Relaxed structures: amorphous Si62B27Ba11 oxynitride with 19% N

A learned potential made each cell by melting and quenching, and DFT then relaxed it at 0 K.

A cell of the glass, with its volume free (B10Ba4N12O49Si24), relaxed in r2SCAN+rVV10:
99
Lattice="10.8746 0 0 0 10.8746 0 0 0 10.8746" pbc="T T T"
O 1.582 0.669 0.035
O 0.973 4.378 0.066
B 0.389 5.723 0.145
N 10.033 8.259 0.367
N 5.972 0.517 0.553
B 9.235 7.04 0.586
N 9.797 5.706 0.692
O 7.866 7.269 0.651
O 1.856 9.115 0.741
O 2.779 3.141 1.049
O 5.419 6.259 1.022
O 4.788 8.771 1.011
Ba 5.38 3.019 1.131
O 1.136 6.575 1.067
Si 4.148 7.305 1.122
Si 8.924 4.353 1.198
Si 0.654 8.095 1.181
Si 2.131 10.615 1.247
Si 5.16 10.296 1.487
O 3.663 0.102 1.59
Si 6.865 6.584 1.685
N 7.486 4.985 1.951
O 9.165 3.233 2.423
Si 1.958 3.273 2.432
O 3.413 6.926 2.522
O 1.406 0.14 2.639
O 0.501 2.599 2.565
O 0.523 8.463 2.754
O 5.883 10.107 2.937
O 1.802 4.781 2.959
O 6.586 7.496 2.985
B 10.138 2.561 3.093
B 7.23 4.711 3.357
O 2.811 2.313 3.515
Si 2.636 5.994 3.622
O 5.959 4.233 3.664
Si 2.285 0.775 3.836
Si 6.408 8.881 3.897
N 9.569 6.928 4.018
Si 0.218 7.748 4.151
O 9.846 1.824 4.269
O 3.547 10.786 4.283
O 8.035 5.022 4.382
B 9.303 5.615 4.443
O 3.687 5.112 4.538
N 1.694 6.96 4.68
N 7.772 9.336 4.725
Si 5.208 4.817 5.028
O 10.241 4.801 5.028
N 5.011 8.582 4.963
O 1.326 0.847 5.154
Si 8.904 8.185 5.156
O 10.485 8.819 5.245
O 5.849 6.29 5.394
Si 10.788 1.476 5.574
B 4.943 7.338 5.624
Si 3.929 9.85 5.564
Ba 7.236 0.896 6.149
O 2.514 9.15 6.079
O 5.352 3.782 6.229
Si 2.308 7.531 6.205
O 0.37 2.878 6.286
Si 10.053 4.016 6.446
N 8.518 7.265 6.529
N 3.903 7.02 6.617
O 8.637 3.345 6.736
N 4.619 10.857 6.718
O 10.028 0.657 6.792
Ba 3.034 2.815 6.768
O 1.371 6.984 7.4
O 10.485 5.001 7.645
Ba 7.229 5.242 7.731
B 8.579 7.842 7.721
B 4.383 7.342 7.951
O 1.288 0.895 8.283
Si 4.741 10.217 8.257
Si 10.556 0.622 8.387
Si 0.871 5.759 8.355
O 4.621 8.581 8.422
O 2.051 4.646 8.647
O 4.732 6.229 8.745
O 6.244 10.596 8.792
N 8.445 8.165 8.97
O 10.376 10.07 9.08
O 9.888 1.843 9.26
O 3.595 10.826 9.273
Si 2.352 0.935 9.526
O 2.858 2.474 9.513
O 7.521 1.763 9.564
O 0.385 6.38 9.716
B 8.75 2.317 9.872
B 4.023 5.95 9.892
Si 9.299 9.171 9.974
Si 6.975 0.285 10.158
Si 2.394 3.902 10.282
O 3.912 4.648 10.318
O 8.311 10.34 10.549
O 3.416 6.958 10.585
O 8.715 3.377 10.751

A cell of the glass, with its volume free (B11Ba4N11O50Si23), relaxed in r2SCAN+rVV10:
99
Lattice="11.0769 0 0 0 11.0769 0 0 0 11.0769" pbc="T T T"
Si 5.266 1.792 0.164
N 10.379 2.179 0.235
O 2.15 5.583 0.162
Si 8.041 5.827 0.746
O 6.988 9.641 0.748
O 8.662 4.349 0.834
N 6.309 5.88 0.756
O 6.073 0.721 1.036
O 4.736 3.065 0.954
Ba 1.797 1.044 1.236
Si 10.038 3.521 1.197
B 6.06 10.375 1.314
O 0.161 4.607 1.367
B 1.569 4.97 1.445
O 2.329 3.67 1.7
O 8.533 6.829 1.957
O 5.077 10.01 2.225
Si 3.821 3.426 2.267
Si 5.47 5.95 2.268
O 4.708 7.368 2.404
O 1.877 5.953 2.482
O 9.447 2.824 2.613
O 4.517 4.764 2.798
O 3.955 1.981 3.06
Si 5.221 8.713 3.225
Si 7.689 7.117 3.31
O 6.853 8.488 3.422
O 0.642 1.72 3.468
O 6.621 5.901 3.458
O 10.908 7.238 3.48
Si 1.44 6.988 3.584
O 2.084 8.491 3.566
Si 10.154 2.171 3.869
B 3.821 1.259 4.238
N 2.935 0.109 4.273
O 9.807 9.463 4.322
O 9.335 0.94 4.547
N 2.507 3.659 4.557
O 8.607 7.088 4.645
Si 10.009 7.892 4.625
Si 2.942 9.438 4.641
N 4.487 8.841 4.716
Si 1.271 2.622 4.777
N 10.797 3.288 4.985
O 1.633 6.41 5.139
B 2.013 0.209 5.401
O 4.378 1.741 5.415
B 3.24 4.365 5.384
Si 9.508 10.641 5.389
O 1.536 1.413 5.879
N 1.78 9.944 5.901
B 10.197 4.001 6.026
O 10.654 7.678 6.107
O 3.917 4.995 6.241
O 8.145 10.239 6.175
Ba 5.558 6.997 6.332
Si 0.602 6.43 6.384
O 8.976 3.525 6.453
O 10.648 10.657 6.525
O 10.82 5.077 6.623
O 5.99 0.393 6.791
B 0.686 9.892 6.849
Si 4.779 1.419 6.951
Si 7.373 10.971 7.384
O 5.23 2.777 7.719
O 1.336 6.738 7.797
O 3.897 8.03 7.795
O 3.66 0.701 7.919
O 8.237 1.201 7.879
Si 8.774 2.771 7.867
N 0.746 9.429 8.257
O 10.193 2.791 8.608
O 7.665 3.681 8.562
O 7.012 9.975 8.616
Ba 2.788 4.434 8.778
Si 6.109 3.502 8.939
Si 0.855 7.854 8.919
B 0.807 10.586 9.145
Si 4.476 8.258 9.241
B 7.206 8.699 9.236
N 5.385 4.918 9.308
Si 3.517 0.049 9.403
O 10.89 0.412 9.38
O 10.497 7.256 9.396
N 6.165 7.744 9.4
O 8.563 8.573 9.501
O 1.541 2.478 9.71
O 4.385 9.821 9.714
Si 0.011 2.088 9.794
B 9.218 7.396 9.788
O 1.986 10.797 9.838
O 6.257 2.268 10.057
O 1.766 7.771 10.248
Si 5.574 6.251 10.291
O 8.558 6.393 10.403
N 4.011 7.038 10.421
O 3.951 1.112 10.56
Ba 8.418 0.283 10.75
B 2.642 6.775 10.755

A cell of the glass, with its volume free (B10Ba5N12O50Si24), relaxed in r2SCAN+rVV10:
101
Lattice="11.3671 0 0 0 11.3671 0 0 0 11.3671" pbc="T T T"
Ba 0.127 1.399 0.007
O 4.223 1.47 0.09
Si 7.824 1.083 0.485
O 10.695 6.477 0.491
Ba 7.11 5.021 0.696
O 1.143 10.757 0.808
N 7.778 8.131 0.914
O 6.439 1.682 1.1
B 5.056 1.488 1.197
O 10.302 9.347 1.25
O 8.924 0.458 1.52
O 4.836 5.733 1.513
Si 0.391 9.853 1.848
Si 8.974 8.63 1.938
Si 10.416 6.129 2.083
O 10.906 2.523 2.228
N 9.53 4.711 2.231
B 10.232 3.579 2.257
O 1.319 8.575 2.283
O 4.494 1.411 2.419
O 0.516 6.094 2.815
O 9.598 7.364 2.784
Si 9.471 11.193 2.944
Si 4.242 5.701 2.972
O 3.045 6.79 3.112
O 8.584 9.797 3.091
Si 1.519 7.295 3.245
N 11.144 10.751 3.264
O 3.737 4.218 3.473
B 4.948 1.172 3.728
O 5.943 0.416 4.111
O 9.009 0.868 4.11
O 5.423 6.067 4.087
O 7.251 4.171 4.708
O 2.162 11.275 4.725
N 4.054 1.805 4.79
O 1.275 7.765 4.766
Si 0.528 11.148 4.783
Si 3.716 3.459 4.905
B 8.585 4.382 4.887
N 9.672 3.428 5.09
O 11.332 1.252 5.218
Si 6.036 5.138 5.248
N 9.281 5.611 5.212
Si 9.764 1.725 5.331
B 9.143 7.001 5.386
B 10.354 4.671 5.495
O 7.879 7.623 5.454
Ba 7.46 10.401 5.539
Si 3.231 0.645 5.698
O 2.414 3.886 5.734
O 10.16 7.845 5.675
O 4.963 4.073 5.813
Si 0.318 8.292 5.947
O 0.146 5.02 6.051
N 0.303 10.011 6.11
B 6.94 7.296 6.413
O 6.482 6.019 6.529
O 4.191 10.92 6.511
N 9.012 1.193 6.732
Si 1.417 4.443 6.862
O 2.582 1.422 6.974
O 6.458 8.309 7.157
Ba 6.356 2.162 7.441
O 0.893 7.8 7.355
O 0.917 3.241 7.809
O 1.987 5.572 7.836
Si 0.654 10.391 7.776
N 0.24 0.657 8.07
Si 9.919 1.034 8.124
Si 1.488 1.78 8.108
Si 3.796 10.574 8.084
O 2.224 10.267 8.193
N 7.007 10.616 8.376
Si 6.23 9.17 8.543
Si 1.228 6.819 8.624
O 4.585 9.268 8.625
O 11.106 9.57 8.844
O 4.312 0.455 9
O 9.988 2.402 9.023
O 7.558 3.587 9.19
O 11.125 6.307 9.187
N 9.301 11.227 9.218
N 4.557 3.113 9.265
B 9.888 9.928 9.356
B 7.832 11.08 9.415
O 2.213 1.782 9.608
B 4.851 4.341 9.664
O 2.133 7.395 9.76
O 6.62 8.244 9.83
Si 3.856 1.749 9.895
Si 8.92 3.241 9.885
O 9.161 8.974 9.978
O 5.18 5.483 10.067
O 8.599 6.545 10.215
Si 10.137 5.997 10.41
O 9.865 4.402 10.518
O 7.346 0.07 10.68
Si 8.041 8.048 10.662
Ba 4.042 7.658 11.134
O 8.643 2.362 11.272

A cell of the glass, with its volume free (B10Ba4N12O49Si24), relaxed in r2SCAN+rVV10:
99
Lattice="11.3667 0 0 0 11.3667 0 0 0 11.3667" pbc="T T T"
Ba 4.819 1.077 0.014
Si 1.672 10.503 0.029
N 11.155 3.409 0.865
O 9.774 1.076 0.989
B 0.792 4.361 0.957
O 6.963 5.873 1.047
O 8.899 8.849 0.956
O 3.436 5.957 1.092
N 0.48 9.873 1.053
O 5.603 10.1 1.277
O 2.601 11 1.362
Si 10.782 2.103 1.801
O 1.238 4.997 2.148
O 5.562 2.212 2.227
O 1.948 7.675 2.18
Si 0.661 8.632 2.235
Si 1.147 11.005 2.276
O 0.645 1.138 2.383
Si 2.387 6.11 2.385
O 10.749 7.666 2.389
Si 9.255 8.345 2.417
Si 7.518 5.863 2.523
B 5.823 10.278 2.515
O 8.642 4.632 2.567
O 8.233 7.268 2.975
B 6.466 2.428 3.067
O 10.009 2.431 3.185
O 9.401 9.589 3.456
N 0.784 9.867 3.539
Si 8.84 3.425 3.676
O 6.038 10.472 3.727
O 6.593 5.627 3.856
N 7.426 2.587 3.974
O 2.886 5.99 3.952
Si 10.677 9.971 4.401
O 10.21 0.051 4.963
O 9.509 4.114 5.002
Si 6.699 6.105 5.388
Si 2.638 6.683 5.423
O 1.08 7.156 5.474
O 6.178 7.623 5.577
O 3.617 7.967 5.554
Ba 7.027 0.416 5.742
B 10.714 1.023 5.761
N 10.558 8.964 5.819
O 0.682 1.148 5.993
O 8.155 6.117 6.094
O 5.726 5.167 6.246
O 9.788 1.874 6.342
Si 10.076 3.49 6.362
O 0.325 3.667 6.519
Si 4.954 8.15 6.467
B 9.409 9.329 6.492
O 2.821 2.583 6.637
Si 0.1 7.716 6.621
O 5.337 2.887 6.68
O 2.847 5.854 6.834
Si 1.267 2.393 6.905
O 5.281 9.639 6.933
O 8.386 9.755 7.01
O 4.37 0.494 7.063
B 5.298 4.189 7.078
Si 4.15 2.038 7.46
Si 8.963 5.837 7.455
N 10.361 6.777 7.52
O 9.304 4.236 7.582
O 2.797 9.868 7.743
O 4.697 7.352 7.894
Si 4.316 10.495 7.959
O 7.177 1.406 8.09
Si 3.795 6.024 8.18
N 0.647 8.235 8.191
N 4.686 4.593 8.342
O 1.07 2.065 8.477
O 0.468 10.856 8.609
B 10.744 7.638 8.693
Si 1.513 9.599 8.672
O 8.143 6.184 8.827
N 4.145 2.253 9.104
B 7.457 1.535 9.287
Si 0.448 0.916 9.4
B 4.282 3.597 9.375
B 8.391 7.411 9.478
O 4.733 10.494 9.482
O 3.127 6.282 9.686
O 10.337 1.389 9.797
N 9.83 7.875 9.752
N 7.5 8.297 10.059
O 2.091 9.463 10.233
O 9.142 10.607 10.488
N 7.781 1.678 10.587
O 1.357 0.59 10.721
O 4.034 4.08 10.691
Si 8.875 9.037 10.712
Si 9.222 0.812 10.86
Ba 5.135 8.211 10.892
Si 2.994 5.274 11.012
Ba 8.711 4.373 11.13
O 1.454 4.826 11.152

A cell of the glass, with its volume free (B11Ba4N11O50Si23), relaxed in r2SCAN+rVV10:
99
Lattice="11.1497 0 0 0 11.1497 0 0 0 11.1497" pbc="T T T"
O 0.958 6.144 0.248
Si 10.52 5.711 0.266
Si 11.014 2.787 0.524
N 9.878 1.502 0.554
N 5.355 3.001 0.685
O 3.296 7.331 0.834
O 10.372 4.227 0.852
O 9.685 6.686 1.238
Si 8.139 7.234 1.174
B 6 4.105 1.343
O 8.277 8.833 1.458
O 5.395 5.295 1.568
B 5.289 1.963 1.7
N 1.066 2.418 1.654
B 9.256 1.222 1.81
Ba 1.593 10.814 1.784
O 7.231 3.893 1.958
O 4.048 1.464 2.148
B 3.55 7.688 2.162
O 8.971 11.116 2.196
B 7.561 2.638 2.378
N 6.469 1.669 2.516
O 8.863 2.3 2.586
O 7.424 6.754 2.603
O 4.866 7.541 2.636
B 1.011 3.19 2.7
Si 8.271 9.784 2.733
Si 5.883 6.246 2.824
N 2.578 8.275 2.983
O 6.738 10.12 3.225
O 0.192 8.631 3.265
B 1.315 7.834 3.389
Si 6.428 0.48 3.76
Si 3.902 1.656 3.787
N 0.884 3.931 3.808
O 1.022 6.631 4.037
O 9.069 9.305 4.081
N 0.16 11.114 4.087
O 2.413 1.31 4.222
O 4.419 3.128 4.181
O 4.891 0.468 4.352
N 5.855 5.619 4.381
Si 10.669 9.632 4.381
Si 1.634 5.261 4.612
O 3.24 5.392 4.67
Si 4.665 4.589 4.916
O 7.429 0.787 4.994
Si 1.125 0.772 5.144
Ba 8.667 6.156 5.124
Ba 4.358 8.491 5.135
Si 11.095 3.527 5.322
O 9.581 3.91 5.268
O 0.423 2.068 5.822
O 10.998 9.122 5.933
N 0.956 4.723 6.089
N 1.829 10.991 6.445
O 4.837 4.189 6.507
Si 7.018 0.69 6.562
O 6.028 10.555 6.739
O 6.332 2.093 6.973
O 2.125 8.265 6.974
Si 1.053 9.545 6.955
O 3.765 1.8 7.137
B 1.748 4.623 7.253
Si 4.989 2.852 7.427
O 8.309 0.509 7.506
O 2.615 5.687 7.51
O 5.268 8.194 7.581
Si 2.897 0.506 7.664
O 8.729 6.707 7.759
Si 1.899 7.028 8.036
Si 5.306 9.73 8.002
O 3.793 10.362 8.015
O 1.709 3.576 8.101
O 0.296 6.848 8.136
O 0.62 9.703 8.516
Si 9.925 6.872 8.784
B 8.377 0.693 8.865
O 1.995 1.069 8.895
O 5.152 3.407 8.965
Ba 6.275 6.27 8.962
O 9.646 0.67 9.366
Si 1.822 2.614 9.379
O 6.088 10.07 9.366
O 2.589 7.226 9.493
O 7.325 0.889 9.701
O 9.948 8.276 9.685
B 6.045 0.285 9.791
O 9.95 5.685 9.903
Si 0.015 9.293 9.957
N 4.876 0.917 10.144
O 0.432 2.755 10.163
Si 4.628 2.529 10.335
O 3.049 2.994 10.35
B 10.048 0.534 10.649
O 10.776 10.549 10.924
O 7.338 6.819 11.045
Si 2.015 7.309 11.008
O 1.173 8.717 10.982

A cell of the glass, with its volume free (B10Ba4N12O49Si24), relaxed in r2SCAN+rVV10:
99
Lattice="11.3611 0 0 0 11.3611 0 0 0 11.3611" pbc="T T T"
Si 5.871 6.266 0.024
O 8.297 8.42 0.053
O 8.075 0.445 0.516
Si 4.454 4.382 0.5
O 6.092 4.739 0.636
O 1.24 0.308 0.662
O 1.737 7.133 1.236
Si 0.111 7.101 1.251
N 6.125 7.441 1.282
Si 7.812 7.701 1.444
Si 5.047 8.751 1.357
O 11.3 2.004 1.542
O 8.434 6.21 1.493
B 8.832 0.356 1.637
O 9.388 3.83 1.719
B 0.691 0.85 1.822
O 10.945 8.489 1.87
O 9.551 10.609 1.88
N 3.708 4.319 1.975
O 3.597 8.413 1.999
O 5.755 10.022 2.091
O 10.936 5.898 2.2
B 2.518 7.618 2.236
Si 10.082 2.557 2.414
Si 9.43 5.301 2.361
O 8.933 1.397 2.56
O 8.401 8.473 2.732
Si 9.849 9.3 2.773
B 2.942 4.725 2.912
O 0.805 0.337 3.043
O 2.142 7.471 3.559
Si 5.567 10.384 3.656
O 10.545 3.042 3.911
O 2.149 5.116 3.855
O 9.027 5.194 3.947
O 4.544 0.153 4.045
B 1.566 6.368 4.246
O 4.995 8.919 4.216
O 10.283 9.49 4.287
Ba 2.241 10.083 4.382
O 7.052 10.704 4.353
Si 9.542 3.933 4.922
Ba 6.078 2.132 5.128
N 0.579 6.427 5.188
Ba 10.46 0.598 5.372
O 8.493 2.894 5.476
O 5.303 4.332 5.59
Si 5.262 8.322 5.691
O 6.877 8.58 5.88
Si 7.321 10.198 5.897
B 0.375 5.271 5.961
O 10.471 4.646 6.058
Ba 9.625 7.64 6.11
N 4.613 6.898 6.316
Si 5.412 5.433 6.685
O 1.131 10.648 6.654
O 1.336 4.771 6.831
N 4.229 9.129 6.833
N 8.714 10.414 6.81
N 6.275 11.02 7.032
O 1.177 1.872 7.137
O 7.027 5.862 7.172
O 3.499 0.369 7.271
B 4.04 7.772 7.377
Si 1.861 0.381 7.532
Si 4.683 10.618 7.516
Si 7.671 10.687 8.157
Si 1.065 4.732 8.413
N 5.032 5.105 8.373
B 1.01 2.109 8.523
O 3.6 7.382 8.6
Si 6.676 5.465 8.738
O 11.265 5.839 8.685
O 0.569 3.293 9.003
O 7.518 9.279 9.013
O 4.927 10.429 9.081
O 7.92 0.515 9.219
N 1.449 0.902 9.184
O 7.533 4.165 9.166
O 2.391 5.099 9.222
O 9.239 7.296 9.174
Si 3.802 5.871 9.288
Si 10.227 6.178 9.866
Si 7.92 7.995 9.888
N 6.792 6.689 9.974
B 8.531 3.883 10.057
O 2.457 10.088 10.252
O 9.484 4.828 10.352
Si 4.062 10.374 10.412
Si 7.607 1.319 10.601
O 8.559 2.64 10.607
Si 2.067 0.301 10.664
O 6.029 1.577 10.731
B 4.67 1.748 10.912
N 4.242 5.888 10.938
N 3.779 0.629 10.95
O 4.175 3.026 11.027
O 10.982 6.865 11.102
O 4.82 9.226 11.213
